Relaxed structures: Fm-3m KCl(100) on P63/mmc SrAgP(10-14)

4 cells of KCl(100) on 1 of SrAgP(10-14), with [011] along [1-210]; the film is strained by −0.4% and −1.9% in the plane and +0.5% along its normal. The learned potential PET-MAD placed the film on the substrate, for up to three pairs of terminations. DFT then relaxed up to 6 Å on each side of the interface, with the rest of the substrate held and the rest of the film rigid, and the same atoms of each slab alone.

The interface (26 Ag, 24 Cl, 24 K, 26 P and 26 Sr atoms), relaxed in r2SCAN+rVV10:
126
Lattice="4.394 0 0 0 17.3138 0 0 0 56" pbc="T T F"
Ag 2.199 5.796 6.968
P 0 6.056 7.818
Sr 4.389 3.096 8.374
Sr 4.391 11.581 8.429
Ag 0.002 8.439 8.551
P 0.002 17.194 9.02
Ag 2.2 1.007 9.305
P 2.198 9.706 9.303
Sr 2.198 15.29 9.947
Sr 2.196 6.465 10.005
Ag 2.197 11.954 10.601
P 2.198 3.276 10.652
Ag 0.002 4.425 11.247
P 4.393 13.056 11.178
Sr 4.393 1.191 11.805
Sr 4.392 9.769 11.789
Ag 0.002 15.3 12.382
P 0 6.638 12.466
Ag 2.197 7.733 13.016
P 2.197 16.389 13.016
Sr 2.197 4.519 13.62
Sr 2.197 13.176 13.62
Ag 2.197 1.306 14.225
P 2.197 9.963 14.225
P 0 2.421 14.829
Ag 0 11.078 14.829
Sr 0 7.865 15.434
Sr 0 16.521 15.434
Ag 0 4.651 16.038
P 0 13.308 16.038
P 2.197 5.766 16.643
Ag 2.197 14.423 16.643
Sr 2.197 2.553 17.247
Sr 2.197 11.21 17.247
Ag 2.197 7.997 17.852
P 2.197 16.654 17.852
Ag 0 0.455 18.456
P 0 9.112 18.456
Sr 0 5.898 19.061
Sr 0 14.555 19.061
P 0 2.685 19.665
Ag 0 11.342 19.665
Ag 2.197 3.8 20.27
P 2.197 12.457 20.27
Sr 2.197 0.587 20.874
Sr 2.197 9.244 20.874
P 2.197 6.03 21.479
Ag 2.197 14.687 21.479
Ag 0 7.146 22.083
P 0 15.803 22.083
Sr 0 3.932 22.688
Sr 0 12.589 22.688
Ag 0 0.719 23.292
P 0 9.376 23.292
P 2.197 1.834 23.897
Ag 2.197 10.491 23.897
Sr 2.197 7.278 24.501
Sr 2.197 15.935 24.501
Ag 2.197 4.064 25.106
P 2.197 12.721 25.106
P 0 5.186 25.643
Ag 0 13.817 25.758
Sr 0 2.002 26.305
Sr 0 10.604 26.342
Ag 0 7.393 26.916
P 0 16.015 27.077
P 2.197 8.526 27.517
Ag 2.197 17.145 27.539
Sr 2.197 5.336 28.049
Sr 2.197 13.801 28.164
P 2.196 2.122 28.684
Ag 2.197 10.747 28.83
P 0 11.914 29.183
Ag 4.393 3.308 29.363
Sr 4.393 0.253 29.824
Sr 4.393 8.641 29.855
P 0.001 5.643 30.247
Ag 2.198 5.701 31.132
Cl 2.196 0.066 32.067
Cl 2.2 9.108 32.231
K 0.005 11.61 32.373
K 0.005 3.164 32.69
K 0.003 7.036 33.415
K 0.003 15.499 33.384
Cl 2.201 13.481 33.467
Cl 2.201 4.893 33.812
Cl 0.006 2.654 36.488
Cl 0.005 7.095 36.541
K 2.202 9.249 36.528
Cl 0.005 11.332 36.538
K 2.201 13.462 36.506
Cl 0.005 15.733 36.463
K 2.202 0.572 36.575
K 2.202 4.851 36.688
Cl 2.202 0.544 39.67
K 0.005 2.708 39.67
Cl 2.202 4.872 39.67
K 0.005 7.037 39.67
Cl 2.202 9.201 39.67
K 0.005 11.365 39.67
Cl 2.202 13.529 39.67
K 0.005 15.694 39.67
K 2.202 0.544 42.806
Cl 0.005 2.708 42.806
K 2.202 4.872 42.806
Cl 0.005 7.037 42.806
K 2.202 9.201 42.806
Cl 0.005 11.365 42.806
K 2.202 13.529 42.806
Cl 0.005 15.694 42.806
Cl 2.206 0.548 45.938
K 0.011 2.713 45.938
Cl 2.206 4.876 45.938
K 0.011 7.041 45.938
Cl 2.206 9.205 45.938
K 0.011 11.37 45.938
Cl 2.206 13.533 45.938
K 0.011 15.698 45.938
K 2.2 0.547 49.041
K 2.2 4.875 49.041
K 2.2 9.204 49.041
K 2.2 13.532 49.041
Cl 0.002 2.711 49.065
Cl 0.002 7.04 49.065
Cl 0.002 11.368 49.065
Cl 0.002 15.697 49.065

The strained slab of Fm-3m KCl(100) alone (24 Cl and 24 K atoms), relaxed in r2SCAN+rVV10:
48
Lattice="4.394 0 0 0 17.3138 0 0 0 28.8" pbc="T T F"
Cl 2.204 0.523 6.575
K 0.009 2.687 6.601
Cl 2.21 4.853 6.584
K 0.013 7.017 6.596
Cl 2.203 9.179 6.579
K 0.008 11.344 6.604
Cl 2.207 13.508 6.577
K 0.006 15.674 6.599
K 2.207 0.517 9.697
Cl 0.004 2.682 9.701
K 2.2 4.845 9.694
Cl 0.004 7.012 9.7
K 2.206 9.175 9.7
Cl 0.009 11.341 9.704
K 2.207 13.505 9.7
Cl 0.008 15.669 9.701
Cl 2.201 0.521 12.831
K 0.004 2.685 12.831
Cl 2.201 4.849 12.831
K 0.004 7.014 12.831
Cl 2.201 9.178 12.831
K 0.004 11.342 12.831
Cl 2.201 13.506 12.831
K 0.004 15.671 12.831
K 2.201 0.521 15.967
Cl 0.004 2.685 15.967
K 2.201 4.849 15.967
Cl 0.004 7.014 15.967
K 2.201 9.178 15.967
Cl 0.004 11.342 15.967
K 2.201 13.506 15.967
Cl 0.004 15.671 15.967
Cl 2.205 0.525 19.099
K 0.011 2.69 19.098
Cl 2.205 4.853 19.099
K 0.011 7.018 19.098
Cl 2.205 9.182 19.099
K 0.011 11.347 19.098
Cl 2.205 13.51 19.099
K 0.011 15.675 19.098
K 2.2 0.524 22.201
Cl 0.002 2.688 22.225
K 2.2 4.852 22.201
Cl 0.002 7.017 22.225
K 2.2 9.181 22.201
Cl 0.002 11.345 22.225
K 2.2 13.509 22.201
Cl 0.002 15.674 22.225
